Relaxed crystal structures

CuSi2P3 (Imm2), relaxed in PBE:
{"group": "Imm2", "cell": {"a": 11.107, "b": 3.71, "c": 5.307}, "sites": [["Cu", "2a", 0, 0, 0], ["Si", "4c", 0.3364, 0, -0.0109], ["P", "2b", 0, 0.5, 0.2468], ["P", "4c", 0.1663, 0, 0.748]]}

Na2MgSi (P63/mmc), relaxed in r2SCAN:
{"group": "P6_3/mmc", "cell": {"a": 4.75, "c": 9.631}, "sites": [["Mg", "2b", 0, 0, 0.25], ["Si", "2c", "1/3", "2/3", 0.25], ["Na", "4f", "1/3", "2/3", 0.579]]}

K2MgSi (Cmcm), relaxed in r2SCAN:
{"group": "Cmcm", "cell": {"a": 10.599, "b": 8.29, "c": 6.283}, "sites": [["Mg", "4a", 0, 0, 0], ["Si", "4c", 0, 0.2462, 0.25], ["K", "8g", 0.169, 0.6315, 0.25]]}

Cs2ZnSi (Cmcm), relaxed in r2SCAN:
{"group": "Cmcm", "cell": {"a": 11.631, "b": 7.874, "c": 6.655}, "sites": [["Zn", "4a", 0, 0, 0], ["Si", "4c", 0, 0.2102, 0.25], ["Cs", "8g", 0.1658, 0.6522, 0.25]]}

NaLiZnSi (F-43m), relaxed in r2SCAN:
{"group": "F-43m", "cell": {"a": 6.326}, "sites": [["Si", "4a", 0, 0, 0], ["Na", "4b", 0.5, 0.5, 0.5], ["Zn", "4c", 0.25, 0.25, 0.25], ["Li", "4d", 0.75, 0.75, 0.75]]}
